Relaxed point defects in CsTlGa2S4 (C2/c)

Each is one defect in a periodic cell, named by the atoms that it adds and removes. Nearby atoms may have rearranged, and its site needn't be the most stable one. Unless it was free, the lattice is the bulk crystal's, which may come from another functional.

S in place of one Ga atom (Cs8Ga15S33Tl8, charge +3), loosely relaxed in r2SCAN:
64
Lattice="0 -10.4428 0 -10.4465 0 0.0258 2.6593 0 -16.2705" pbc="T T T"
S -3.268 -8.477 -14.929
S -0.61 -5.849 -14.852
S 1.982 -3.284 -14.94
S -5.822 -0.649 -14.833
Cs 2.028 -8.46 -14.643
Cs -3.223 -3.265 -14.579
Tl -5.802 -5.901 -13.961
Tl -0.567 -0.677 -14.028
Ga -1.945 -7.223 -13.552
Ga -4.49 -9.76 -13.51
Ga 0.728 -4.536 -13.515
Ga -7.171 -2.002 -13.532
S -5.83 -8.479 -12.158
S -0.58 -8.495 -12.232
S -8.436 -5.91 -12.188
S -3.203 -5.866 -12.197
S -5.795 -3.264 -12.212
S -0.612 -3.252 -12.183
S -3.205 -0.664 -12.187
S -8.422 -0.62 -12.203
Ga -1.922 -9.751 -10.866
Ga -7.163 -4.533 -10.911
Ga 0.744 -1.952 -10.889
Ga -4.436 -7.231 -10.847
Tl -0.655 -5.965 -10.373
Tl -5.791 -0.641 -10.386
Cs -8.419 -8.485 -9.706
Cs -3.14 -3.224 -9.72
S -5.813 -5.838 -9.564
S -0.571 -0.629 -9.56
S -8.399 -3.26 -9.475
S -3.153 -8.469 -9.445
Tl -6.734 -4.137 -7.102
S 0.607 -7.198 -6.759
S -4.513 -1.89 -6.652
S -7.128 -9.663 -6.591
Cs -4.557 -7.161 -6.603
S -1.862 -4.493 -6.596
Cs 0.673 -1.951 -6.618
Tl -2.086 -9.902 -6.032
Ga -8.661 -8.533 -5.378
Ga -0.728 -6.03 -5.403
Ga -3.26 -3.247 -5.275
Ga -5.87 -0.626 -5.294
S -7.297 -1.919 -4.057
S -9.778 -9.876 -3.972
S -2.066 -7.159 -4.004
S -4.542 -4.678 -4.04
S -4.606 -9.736 -3.938
S -7.325 -7.089 -3.929
S -9.727 -4.693 -3.927
S -1.918 -1.984 -3.928
Ga -5.852 -3.225 -2.995
Ga -0.748 -8.565 -2.88
S -8.565 -5.931 -2.829
Ga -3.289 -0.663 -2.68
Tl -6.888 -10.152 -1.702
Tl -2.354 -4.239 -1.662
S -7.389 -4.757 -1.631
Cs -4.552 -7.215 -1.461
S -9.66 -7.027 -1.526
S -1.946 -9.763 -1.359
S -4.68 -2.042 -1.389
Cs -9.832 -1.936 -1.449

S in place of one Ga atom (Cs8Ga15S33Tl8, charge +1), loosely relaxed in r2SCAN:
64
Lattice="0 -10.4428 0 -10.4465 0 0.0258 2.6593 0 -16.2705" pbc="T T T"
S -3.186 -8.505 -14.902
S 1.963 -3.213 -14.919
S -0.582 -5.859 -14.812
S -5.808 -0.608 -14.808
Cs 2.056 -8.435 -14.701
Cs -3.122 -3.168 -14.574
Tl -5.723 -5.849 -14.057
Tl -0.565 -0.626 -14.007
Ga -4.457 -9.746 -13.482
Ga -1.92 -7.21 -13.514
Ga 0.748 -4.516 -13.504
Ga -7.154 -1.961 -13.523
S -5.813 -8.457 -12.171
S -0.539 -8.466 -12.185
S -8.404 -5.87 -12.173
S -3.187 -5.823 -12.204
S -5.782 -3.254 -12.223
S -8.407 -0.587 -12.181
S -0.582 -3.242 -12.143
S -3.183 -0.645 -12.137
Ga -4.446 -7.182 -10.857
Ga -7.124 -4.514 -10.863
Ga 0.791 -1.953 -10.852
Ga -1.896 -9.727 -10.833
Tl -0.615 -5.905 -10.349
Tl -5.865 -0.706 -10.35
Cs -8.383 -8.444 -9.723
Cs -3.195 -3.229 -9.707
S -5.773 -5.827 -9.552
S -8.326 -3.197 -9.452
S -0.542 -0.611 -9.529
S -3.135 -8.414 -9.447
S 0.485 -7.332 -6.858
S -7.205 -9.819 -6.68
S -2.001 -4.574 -6.682
S -4.63 -2.009 -6.699
Cs -4.715 -7.215 -6.577
Cs 0.62 -2.114 -6.583
Tl -1.776 -9.606 -6.361
Tl -6.753 -4.139 -6.126
Ga -0.803 -6.07 -5.474
Ga -8.688 -8.618 -5.446
Ga -3.288 -3.253 -5.302
Ga -5.879 -0.669 -5.317
S 0.534 -10.004 -4.201
S -2.176 -7.324 -4.221
S 0.559 -4.82 -4.053
S -4.635 -9.714 -4.037
S -7.439 -7.245 -4.029
S -4.584 -4.59 -3.984
S -7.22 -1.972 -4.005
S -1.906 -1.993 -4.022
Ga -0.803 -8.637 -3.006
S -8.748 -6.117 -2.871
Ga -3.256 -0.612 -2.804
Ga -5.854 -3.224 -2.605
Tl -6.776 -10.18 -1.843
S -9.921 -7.294 -1.65
Tl -2.414 -4.077 -1.747
S -1.955 -9.778 -1.453
Cs -4.658 -7.093 -1.529
Cs -9.698 -2.067 -1.511
S -4.495 -1.825 -1.339
S -6.966 -4.363 -1.135

S in place of one Ga atom (Cs8Ga15S33Tl8, charge +2, atomic moments summing to 0.6 μB), loosely relaxed in r2SCAN:
64
Lattice="0 -10.4428 0 -10.4465 0 0.0258 2.6593 0 -16.2705" pbc="T T T"
S -3.254 -8.445 -14.876
S 1.968 -3.22 -14.887
S -0.592 -5.836 -14.803
S -5.818 -0.606 -14.787
Cs 2.031 -8.432 -14.667
Cs -3.175 -3.192 -14.578
Tl -5.744 -5.898 -13.961
Tl -0.513 -0.69 -13.993
Ga -4.47 -9.737 -13.46
Ga -1.93 -7.193 -13.508
Ga 0.747 -4.517 -13.475
Ga -7.157 -1.96 -13.493
S -0.557 -8.462 -12.187
S -8.409 -5.883 -12.155
S -3.189 -5.823 -12.162
S -5.777 -3.236 -12.188
S -8.413 -0.586 -12.15
S -5.811 -8.446 -12.117
S -0.588 -3.226 -12.135
S -3.186 -0.644 -12.14
Ga -7.132 -4.51 -10.871
Ga -1.9 -9.729 -10.832
Ga -4.427 -7.185 -10.807
Ga 0.771 -1.937 -10.832
Tl -0.65 -5.951 -10.322
Tl -5.802 -0.642 -10.336
Cs -8.399 -8.439 -9.701
Cs -3.142 -3.212 -9.726
S -5.785 -5.805 -9.522
S -0.554 -0.6 -9.51
S -3.124 -8.428 -9.412
S -8.355 -3.225 -9.435
S 0.52 -7.297 -6.804
Tl -6.704 -4.095 -6.838
S -7.199 -9.772 -6.677
S -1.952 -4.576 -6.691
S -4.547 -1.931 -6.736
Cs 0.622 -2.083 -6.556
Cs -4.687 -7.212 -6.542
Tl -1.839 -9.658 -6.285
Ga -8.68 -8.61 -5.424
Ga -0.785 -6.053 -5.45
Ga -5.881 -0.665 -5.355
Ga -3.28 -3.269 -5.345
S 0.58 -9.961 -4.107
S -2.127 -7.265 -4.118
S -4.57 -4.641 -4.061
S -7.25 -1.967 -4.08
S -4.644 -9.744 -4.015
S -7.425 -7.211 -3.974
S 0.603 -4.801 -3.99
S -1.921 -2.019 -4.012
Ga -0.792 -8.627 -2.928
S -8.702 -6.078 -2.84
Ga -5.841 -3.227 -2.833
Ga -3.283 -0.659 -2.784
Tl -6.885 -10.172 -1.921
Tl -2.377 -4.224 -1.874
S -9.833 -7.22 -1.584
Cs -4.601 -7.194 -1.477
Cs -9.798 -2 -1.461
S -1.98 -9.808 -1.416
S -4.575 -1.941 -1.387
S -7.029 -4.418 -1.297

S in place of one Tl atom (Cs8Ga16S33Tl7, charge +1), loosely relaxed in r2SCAN:
64
Lattice="0 -10.4428 0 -10.4465 0 0.0258 2.6593 0 -16.2705" pbc="T T T"
Cs 1.892 -8.593 -14.925
S -3.153 -8.319 -14.871
S 2.168 -3.198 -14.876
S -0.506 -5.86 -14.834
S -5.81 -0.552 -14.815
Cs -3.461 -3.503 -14.732
Tl -0.671 -0.757 -14.022
Ga 0.804 -4.462 -13.655
Ga -4.403 -9.687 -13.644
Ga -1.843 -7.118 -13.432
Ga -7.078 -1.883 -13.414
S -6.426 -6.477 -13.235
S -0.485 -8.441 -12.164
S -5.833 -8.191 -12.208
S -8.139 -5.882 -12.204
S -3.03 -5.737 -12.054
S -0.455 -3.361 -12.14
S -8.406 -0.534 -12.148
S -3.302 -0.514 -12.138
S -5.692 -3.069 -12.039
Ga -1.881 -9.697 -10.879
Ga 0.801 -1.937 -10.88
Ga -4.333 -7.03 -10.778
Ga -6.973 -4.39 -10.77
Tl -0.934 -6.213 -9.833
Tl -6.159 -0.986 -9.808
Cs -3.058 -3.103 -9.725
Cs -8.364 -8.406 -9.645
S -0.558 -0.609 -9.586
S -5.726 -5.78 -9.484
S -3.129 -8.415 -9.438
S -8.352 -3.199 -9.426
S 0.607 -7.193 -6.86
S -4.631 -1.972 -6.867
S -7.204 -9.828 -6.769
S -1.996 -4.607 -6.804
Cs 0.608 -1.984 -6.564
Cs -4.607 -7.22 -6.517
Tl -2.011 -9.817 -5.956
Tl -7.178 -4.538 -5.949
Ga -8.55 -8.484 -5.468
Ga -0.659 -5.917 -5.466
Ga -3.339 -3.265 -5.492
Ga -5.878 -0.706 -5.436
S 0.629 -9.841 -4.168
S -1.981 -1.998 -4.159
S -4.606 -9.802 -4.113
S -7.199 -7.21 -4.138
S -2.003 -7.194 -4.141
S -4.593 -4.614 -4.144
S 0.613 -4.567 -4.141
S -7.227 -1.976 -4.112
Ga -0.645 -8.485 -2.832
Ga -8.548 -5.924 -2.799
Ga -5.856 -3.249 -2.794
Ga -3.338 -0.738 -2.801
Tl -7.305 -9.69 -2.276
Tl -2.012 -4.54 -2.307
Cs -4.566 -7.187 -1.623
Cs -9.779 -1.979 -1.612
S -1.979 -9.842 -1.536
S -7.193 -4.601 -1.519
S -9.783 -7.244 -1.428
S -4.551 -2.029 -1.381

Cs in place of one S atom (Cs9Ga16S31Tl8, charge +1), relaxed in r2SCAN:
64
Lattice="0 -10.4428 0 -10.4465 0 0.0258 2.6593 0 -16.2705" pbc="T T T"
Tl -5.502 -6.248 -15.112
Cs 1.896 -8.669 -14.851
S -0.533 -5.899 -14.92
S -3.207 -8.367 -14.845
Ga 0.209 -3.488 -14.79
S -7.761 -3.619 -14.683
Cs -3.375 -3.22 -14.652
S -5.782 -0.575 -14.744
Tl -0.661 -0.708 -14.038
Ga -4.516 -9.617 -13.489
Ga -1.876 -7.03 -13.515
Ga -7.027 -1.961 -13.387
Cs 1.807 -5.757 -12.315
S -0.525 -3.208 -12.288
S -5.919 -8.288 -12.22
S -8.345 -0.579 -12.15
S -3.226 -0.515 -12.155
S -0.536 -8.298 -12.107
S -3.14 -5.691 -12.135
S -5.595 -3.036 -11.856
Ga -4.5 -7.04 -10.969
Ga 0.716 -1.918 -10.969
Ga -1.876 -9.666 -10.867
Ga -6.674 -3.958 -10.211
Tl -5.619 -0.346 -10.235
Tl -1.155 -6.266 -9.784
Cs -2.89 -3.057 -9.669
S -0.526 -0.528 -9.561
Cs -8.432 -8.546 -9.52
S -3.246 -8.373 -9.526
S -5.846 -5.864 -9.457
S -8.607 -3.34 -9.432
S -4.691 -2.127 -6.81
S -7.232 -9.898 -6.685
S 0.56 -7.292 -6.741
S -2 -4.699 -6.692
Cs -4.604 -7.282 -6.481
Cs 0.591 -2.032 -6.519
Tl -1.842 -9.713 -5.908
Tl -7.233 -4.645 -5.878
Ga -8.549 -8.558 -5.363
Ga -3.352 -3.339 -5.417
Ga -5.89 -0.804 -5.401
Ga -0.662 -5.977 -5.326
S -4.618 -9.866 -4.1
S -7.181 -7.282 -4.058
S -7.264 -2.052 -4.051
S -1.985 -2.064 -4.095
S 0.648 -9.928 -4.047
S -1.995 -7.272 -4.006
S -4.603 -4.694 -4.048
S 0.633 -4.625 -4.041
Ga -5.878 -3.309 -2.756
Ga -3.336 -0.766 -2.793
Ga -0.641 -8.579 -2.728
Ga -8.536 -5.999 -2.742
Tl -7.173 -9.885 -2.196
Tl -2.296 -4.326 -2.01
Cs -4.523 -7.315 -1.571
S -1.98 -9.932 -1.453
Cs -9.798 -2.065 -1.463
S -7.18 -4.689 -1.419
S -4.593 -2.048 -1.385
S -9.729 -7.33 -1.322

Cs in place of one S atom (Cs9Ga16S31Tl8, charge +3), relaxed in r2SCAN:
64
Lattice="0 -10.4428 0 -10.4465 0 0.0258 2.6593 0 -16.2705" pbc="T T T"
Tl -5.469 -6.287 -15.225
Cs 1.978 -8.709 -14.951
S -0.578 -5.767 -14.891
S -3.222 -8.329 -14.846
S -5.852 -0.57 -14.763
S 2.334 -3.445 -14.704
Cs -3.497 -3.167 -14.717
Tl -1.026 -0.24 -14.311
Ga 0.294 -3.908 -14.061
Ga -4.564 -9.614 -13.491
Ga -1.969 -6.97 -13.421
Ga -7.126 -1.826 -13.325
S -0.788 -2.959 -12.433
S -5.901 -8.327 -12.157
S -0.567 -8.33 -12.231
Cs -8.437 -6.084 -12.204
S -3.241 -5.606 -12.183
S -8.445 -0.456 -12.151
S -3.234 -0.496 -12.2
S -5.699 -3 -11.932
Ga 0.649 -1.814 -11.027
Ga -1.911 -9.614 -10.895
Ga -4.501 -6.98 -10.946
Ga -6.786 -3.926 -10.291
Tl -5.475 -0.25 -10.125
S -8.828 -3.458 -9.668
Cs -2.981 -3.166 -9.649
S -0.634 -0.557 -9.6
S -3.251 -8.336 -9.532
S -5.925 -5.804 -9.487
Cs -8.445 -8.675 -9.43
Tl -1 -6.288 -9.145
S -4.681 -2.144 -6.8
S 0.631 -7.289 -6.73
S -1.97 -4.723 -6.68
S -7.186 -9.942 -6.646
Cs 0.665 -2.062 -6.562
Cs -4.627 -7.322 -6.471
Tl -1.95 -9.886 -5.868
Tl -7.109 -4.588 -5.844
Ga -3.347 -3.34 -5.4
Ga -8.504 -8.602 -5.336
Ga -0.617 -6.005 -5.32
Ga -5.848 -0.833 -5.348
S 0.653 -4.614 -4.057
S -1.941 -2.087 -4.113
S -9.781 -9.954 -4.02
S -4.569 -9.918 -4.042
S -7.15 -7.306 -4.045
S -1.977 -7.291 -4.031
S -4.561 -4.716 -4.033
S -7.184 -2.079 -3.961
Ga -8.51 -6.002 -2.776
Ga -0.619 -8.595 -2.749
Ga -5.778 -3.336 -2.676
Ga -3.281 -0.835 -2.742
Tl -7.172 -9.894 -2.199
Tl -2.003 -4.606 -2.22
Cs -4.51 -7.319 -1.623
S -1.949 -9.934 -1.451
Cs -9.803 -2.064 -1.524
S -9.769 -7.267 -1.351
S -7.164 -4.721 -1.405
S -4.449 -2.135 -1.278

Cs in place of one S atom (Cs9Ga16S31Tl8, charge -1), loosely relaxed in r2SCAN:
64
Lattice="0 -10.4428 0 -10.4465 0 0.0258 2.6593 0 -16.2705" pbc="T T T"
S 1.851 -2.793 -15.069
S -0.951 -5.667 -14.962
Cs 2.061 -9.109 -14.899
S -3.103 -8.588 -14.737
Cs -3.749 -3.279 -14.653
S -5.779 -0.662 -14.599
Tl -5.083 -6.585 -14.496
Ga -0.423 -3.241 -14.307
Tl -0.915 -0.424 -14.189
Cs 2.028 -5.757 -13.541
Ga -1.848 -7.059 -13.428
Ga -7.282 -2.018 -13.377
Ga -4.456 -9.807 -13.289
S -5.823 -8.361 -12.151
S -3.31 -5.792 -12.241
S -0.411 -8.218 -12.087
S -6.166 -3.524 -12.104
S -3.014 -0.62 -12.083
S -8.422 -0.57 -12.018
S -0.265 -3.535 -11.842
Ga -1.776 -9.6 -10.785
Ga -4.451 -7.099 -10.748
Ga 0.807 -1.942 -10.685
Ga -7.554 -4.852 -10.446
Tl -6.061 -1.188 -10.176
Tl 0.03 -5.619 -9.954
Cs -3.071 -3.316 -9.786
Cs -8.219 -8.53 -9.609
S -3.125 -8.397 -9.433
S -0.52 -0.511 -9.437
S -5.635 -5.785 -9.312
S -8.218 -2.923 -9.105
S -4.608 -2.062 -6.776
S -7.224 -9.87 -6.661
S 0.592 -7.281 -6.742
S -1.977 -4.645 -6.698
Cs -4.609 -7.306 -6.486
Tl -6.837 -4.254 -6.393
Cs 0.521 -2.013 -6.429
Tl -1.651 -9.471 -6.172
Ga -0.635 -5.924 -5.358
Ga -3.281 -3.309 -5.378
Ga -5.849 -0.734 -5.389
Ga -8.51 -8.505 -5.337
S 0.633 -9.866 -4.057
S -4.607 -9.821 -4.066
S -2.009 -7.221 -4.065
S -4.568 -4.674 -4.073
S -7.22 -2.028 -4.102
S -7.168 -7.264 -4.008
S 0.609 -4.59 -4.028
S -1.961 -2.034 -4.038
Ga -5.869 -3.316 -2.781
Ga -3.344 -0.756 -2.773
Ga -0.656 -8.498 -2.748
Ga -8.553 -5.97 -2.742
Tl -7.124 -9.841 -2.255
Tl -2.076 -4.456 -2.113
Cs -9.706 -1.966 -1.587
S -2.012 -9.851 -1.488
Cs -4.579 -7.248 -1.546
S -7.195 -4.645 -1.459
S -4.61 -2.035 -1.378
S -9.818 -7.247 -1.311

Cs in place of one S atom (Cs9Ga16S31Tl8, charge +2, atomic moments summing to 0.6 μB), relaxed in r2SCAN:
64
Lattice="0 -10.4428 0 -10.4465 0 0.0258 2.6593 0 -16.2705" pbc="T T T"
Tl -5.434 -6.304 -15.124
Cs 1.906 -8.622 -14.884
S -0.595 -5.791 -14.895
S -3.202 -8.352 -14.839
S -5.844 -0.551 -14.757
S 2.409 -3.49 -14.735
Cs -3.465 -3.178 -14.684
Ga 0.125 -3.597 -14.421
Tl -0.822 -0.521 -14.127
Ga -4.545 -9.612 -13.493
Ga -1.93 -6.983 -13.451
Ga -7.13 -1.882 -13.386
Cs 1.805 -5.827 -12.254
S -0.617 -3.197 -12.251
S -5.928 -8.292 -12.205
S -0.561 -8.314 -12.157
S -8.44 -0.509 -12.167
S -3.234 -0.512 -12.181
S -3.2 -5.648 -12.137
S -5.692 -3.049 -11.958
Ga -4.515 -7.014 -10.955
Ga 0.687 -1.87 -10.969
Ga -1.906 -9.64 -10.874
Ga -6.718 -3.937 -10.258
Tl -5.59 -0.327 -10.239
Cs -2.962 -3.099 -9.671
S -0.586 -0.536 -9.569
Cs -8.426 -8.592 -9.498
S -3.289 -8.384 -9.52
S -5.878 -5.823 -9.461
S -8.66 -3.335 -9.482
Tl -1.127 -6.322 -9.358
S -4.681 -2.142 -6.802
S -7.199 -9.93 -6.667
S 0.587 -7.308 -6.749
S -1.979 -4.721 -6.697
Cs -4.62 -7.322 -6.462
Cs 0.636 -2.045 -6.514
Tl -1.921 -9.839 -5.868
Tl -7.126 -4.584 -5.865
Ga -8.525 -8.587 -5.363
Ga -3.34 -3.347 -5.415
Ga -5.859 -0.824 -5.369
Ga -0.631 -6.003 -5.334
S -4.577 -9.912 -4.055
S -7.165 -7.302 -4.06
S 0.647 -4.633 -4.052
S -1.953 -2.086 -4.11
S -9.784 -9.94 -4.02
S -1.976 -7.286 -4.013
S -4.569 -4.716 -4.047
S -7.202 -2.074 -3.992
Ga -8.511 -6.006 -2.757
Ga -0.621 -8.592 -2.729
Ga -5.803 -3.338 -2.703
Ga -3.291 -0.824 -2.747
Tl -7.184 -9.871 -2.196
Tl -2.061 -4.556 -2.177
Cs -4.515 -7.32 -1.589
Cs -9.791 -2.065 -1.504
S -1.952 -9.94 -1.441
S -7.163 -4.712 -1.41
S -9.737 -7.303 -1.334
S -4.481 -2.129 -1.315

Ga in place of one S atom (Cs8Ga17S31Tl8, charge +1), relaxed in r2SCAN:
64
Lattice="0 -10.4428 0 -10.4465 0 0.0258 2.6593 0 -16.2705" pbc="T T T"
S -0.933 -5.765 -15.069
S 1.623 -2.892 -15.15
S -3.281 -8.461 -14.861
S -5.934 -0.626 -14.776
Cs 1.915 -8.383 -14.744
Cs -3.378 -3.149 -14.665
Tl -5.439 -6.249 -14.506
Tl -0.536 -0.693 -14.281
Ga 0.705 -4.631 -14.063
Ga -7.358 -1.982 -13.564
Ga -4.562 -9.763 -13.477
Ga -1.97 -7.13 -13.518
S -6.181 -3.544 -12.386
S -5.914 -8.381 -12.215
S -0.535 -8.306 -12.183
S -3.257 -5.772 -12.214
S -3.169 -0.65 -12.237
S 1.904 -0.582 -12.23
Ga 1.689 -5.325 -12.034
S -0.188 -3.68 -11.854
Ga -1.88 -9.732 -10.934
Ga -4.52 -7.144 -10.903
Ga 0.845 -1.968 -10.744
Ga -7.148 -4.513 -10.434
Tl -5.953 -0.809 -10.387
Tl -1.084 -6.305 -9.733
Cs -3.116 -3.147 -9.725
S -3.214 -8.473 -9.551
Cs -8.334 -8.438 -9.615
S -0.56 -0.578 -9.574
S -5.63 -5.798 -9.392
S -8.078 -2.845 -9.213
S 0.6 -7.24 -6.778
S -4.605 -2.029 -6.777
S -7.187 -9.846 -6.674
S -1.961 -4.631 -6.7
Cs -4.558 -7.267 -6.476
Cs 0.606 -1.984 -6.481
Tl -1.872 -9.732 -5.857
Tl -7.054 -4.461 -5.91
Ga -8.515 -8.491 -5.38
Ga -0.614 -5.928 -5.359
Ga -3.29 -3.268 -5.396
Ga -5.829 -0.724 -5.374
S -7.156 -7.22 -4.062
S -1.934 -2.007 -4.051
S -9.773 -9.844 -4.02
S -4.554 -9.819 -4.044
S -1.952 -7.215 -4.019
S -9.779 -4.573 -4.033
S -4.544 -4.625 -4.038
S -7.166 -1.997 -4.019
Ga -0.59 -8.483 -2.697
Ga -8.495 -5.923 -2.731
Ga -5.812 -3.273 -2.688
Ga -3.277 -0.719 -2.718
Tl -7.256 -9.716 -2.195
Tl -2.072 -4.454 -2.15
Cs -4.564 -7.285 -1.654
Cs -9.708 -1.996 -1.606
S -1.929 -9.837 -1.402
S -7.147 -4.629 -1.39
S -9.698 -7.238 -1.304
S -4.485 -2.036 -1.306

Ga in place of one S atom (Cs8Ga17S31Tl8, charge +3), relaxed in r2SCAN:
64
Lattice="0 -10.4428 0 -10.4465 0 0.0258 2.6593 0 -16.2705" pbc="T T T"
Tl -5.342 -6.367 -15.328
S -3.279 -8.398 -14.831
S -0.626 -5.894 -14.844
Cs 1.946 -8.485 -14.715
S 2.208 -3.445 -14.718
Cs -3.424 -3.156 -14.735
S -5.896 -0.596 -14.746
Tl -0.894 -0.347 -14.211
Ga 0.284 -4.186 -13.83
Ga -4.596 -9.679 -13.432
Ga -2.008 -7.087 -13.379
Ga -7.189 -1.809 -13.347
Ga -7.173 -5.253 -13.173
S -0.82 -3.059 -12.346
S -0.594 -8.394 -12.18
S -3.285 -5.697 -12.17
S -3.272 -0.598 -12.178
S -5.95 -8.411 -12.122
S -5.849 -3.266 -12.115
S 1.953 -0.532 -12.122
Ga 0.624 -1.915 -10.956
Ga -1.939 -9.702 -10.879
Ga -4.522 -7.103 -10.936
Ga -6.967 -4.255 -10.433
Tl -5.504 -0.212 -9.975
Cs -8.469 -8.41 -9.657
Cs -3.139 -3.191 -9.658
S -8.864 -3.573 -9.624
S -0.654 -0.626 -9.574
S -3.276 -8.429 -9.502
S -5.858 -5.88 -9.459
Tl -1.038 -6.239 -9.274
S 0.6 -7.269 -6.776
S -4.66 -2.08 -6.797
S -7.19 -9.887 -6.689
S -1.968 -4.679 -6.687
Cs 0.675 -2.028 -6.557
Cs -4.592 -7.283 -6.437
Tl -1.901 -9.825 -5.881
Tl -7.094 -4.557 -5.873
Ga -8.514 -8.548 -5.375
Ga -3.324 -3.286 -5.405
Ga -5.849 -0.77 -5.37
Ga -0.612 -5.979 -5.344
S -7.159 -7.269 -4.059
S 0.658 -4.593 -4.066
S -1.932 -2.038 -4.098
S -9.763 -9.9 -4.02
S -4.571 -9.866 -4.041
S -1.95 -7.25 -4.005
S -4.55 -4.665 -4.04
S -7.184 -2.036 -3.986
Ga -8.516 -5.979 -2.776
Ga -0.602 -8.565 -2.72
Ga -5.772 -3.283 -2.699
Ga -3.268 -0.77 -2.733
Tl -7.136 -9.885 -2.209
Tl -2.003 -4.564 -2.23
Cs -4.51 -7.291 -1.626
Cs -9.8 -2.021 -1.556
S -1.933 -9.886 -1.407
S -7.171 -4.676 -1.413
S -9.758 -7.216 -1.307
S -4.476 -2.063 -1.292

Ga in place of one S atom (Cs8Ga17S31Tl8, charge +5), loosely relaxed in r2SCAN:
64
Lattice="0 -10.4428 0 -10.4465 0 0.0258 2.6593 0 -16.2705" pbc="T T T"
S 2.023 -3.559 -15.141
S -3.151 -8.694 -14.91
S -5.731 -0.725 -14.95
S -0.564 -6.01 -14.815
Cs 2.076 -8.45 -14.71
Tl -6.086 -5.647 -14.598
Cs -2.996 -3.442 -14.648
Tl -0.756 -0.552 -14.247
Ga -7.194 -2.156 -13.891
Ga -4.455 -9.886 -13.532
Ga -1.915 -7.312 -13.522
Ga 0.763 -4.66 -13.525
S 2.028 -0.714 -12.597
S -5.725 -3.305 -12.489
S -3.334 -6.025 -12.305
S -0.573 -8.638 -12.234
S -8.328 -5.915 -12.158
S -0.507 -3.339 -12.179
S -3.302 -0.799 -12.06
S -5.86 -8.819 -12.008
Tl -6.093 -0.973 -11.15
Ga -6.965 -4.567 -10.988
Ga 0.823 -1.937 -11.045
Ga -1.917 -9.836 -10.827
Ga -4.457 -7.34 -10.838
Tl -0.921 -6.182 -10.351
Cs -3.199 -3.267 -9.701
S -7.776 -2.709 -9.726
Cs -8.41 -8.445 -9.632
S -5.733 -5.88 -9.608
S -0.438 -0.672 -9.636
S -3.09 -8.495 -9.426
S 0.375 -6.624 -7.085
S -2.141 -4.372 -6.681
Cs 0.639 -2.076 -6.689
S -4.696 -1.857 -6.69
Cs -4.491 -7.099 -6.59
Tl -2.29 -10.045 -6.122
Tl -6.96 -4.278 -5.954
Ga -9.262 -7.62 -5.373
Ga -0.842 -5.601 -5.36
Ga -3.395 -3.138 -5.272
Ga -5.701 -0.786 -5.039
Ga -7.462 -9.562 -4.725
S 0.611 -9.591 -4.446
S -7.319 -7.174 -4.307
S -1.991 -7.12 -4.096
S -4.61 -4.567 -3.978
S 0.645 -4.47 -4.031
S -1.933 -1.92 -4.03
S -4.468 -9.719 -3.914
S -7.203 -1.996 -3.859
Ga -0.674 -8.347 -2.719
Ga -8.571 -5.825 -2.66
Ga -5.824 -3.281 -2.56
Ga -3.191 -0.664 -2.626
Tl -1.924 -4.583 -2.02
Cs -9.835 -1.833 -1.625
Cs -4.618 -7.146 -1.546
S -1.852 -9.744 -1.394
S -9.649 -7.29 -1.361
S -7.19 -4.643 -1.319
Tl -6.706 -10.243 -1.162
S -4.503 -1.939 -1.233

Ga in place of one S atom (Cs8Ga17S31Tl8, charge -1), relaxed in r2SCAN:
64
Lattice="0 -10.4428 0 -10.4465 0 0.0258 2.6593 0 -16.2705" pbc="T T T"
S 2.387 -3.75 -15.129
S -5.648 -0.725 -14.886
S -3.306 -8.35 -14.838
S -0.617 -5.888 -14.814
Cs 2.023 -8.41 -14.721
Cs -3.178 -3.322 -14.614
Tl -1.061 -0.295 -14.488
Tl -5.809 -5.908 -14.053
Ga 0.878 -4.568 -13.646
Ga -7.175 -2.076 -13.642
Ga -4.503 -9.781 -13.484
Ga -1.963 -7.146 -13.427
Ga 1.279 -0.853 -12.882
S -0.28 -2.997 -12.474
S -5.904 -8.552 -12.157
S 1.972 -5.951 -12.16
S -5.78 -3.381 -12.169
S -3.136 -0.652 -12.214
S -0.599 -8.409 -12.112
S -3.262 -5.809 -12.119
Ga -1.94 -9.748 -10.811
Ga -4.533 -7.248 -10.827
Ga -7.177 -4.597 -10.834
Ga 0.907 -1.727 -10.643
Tl -6.424 -1.018 -10.528
Tl -0.535 -5.668 -10.423
Cs -8.518 -8.473 -9.66
Cs -3.29 -3.157 -9.72
S -5.873 -5.935 -9.496
S -3.212 -8.455 -9.438
S -8.482 -3.414 -9.357
S -0.751 -0.664 -9.372
S -7.165 -9.764 -6.672
S 0.731 -7.09 -6.75
S -1.941 -4.522 -6.678
S -4.494 -1.889 -6.718
Cs -4.529 -7.162 -6.552
Cs 0.679 -1.955 -6.523
Tl -2.084 -9.935 -5.977
Tl -7.264 -4.661 -5.936
Ga -0.616 -5.873 -5.383
Ga -5.838 -0.659 -5.364
Ga -8.493 -8.435 -5.346
Ga -3.271 -3.222 -5.328
S -1.978 -7.16 -4.083
S -7.197 -1.944 -4.058
S -9.778 -9.802 -4.047
S -4.566 -9.746 -4.02
S -7.126 -7.177 -4.005
S -4.554 -4.593 -4.041
S 0.658 -4.519 -4.032
S -1.909 -1.958 -3.987
Ga -0.616 -8.439 -2.771
Ga -8.498 -5.893 -2.704
Ga -5.837 -3.232 -2.738
Ga -3.29 -0.675 -2.695
Tl -7.13 -9.827 -2.127
Tl -1.826 -4.644 -2.081
Cs -4.571 -7.16 -1.514
Cs -9.77 -1.908 -1.502
S -1.944 -9.758 -1.427
S -7.166 -4.556 -1.409
S -9.799 -7.158 -1.344
S -4.603 -1.927 -1.332
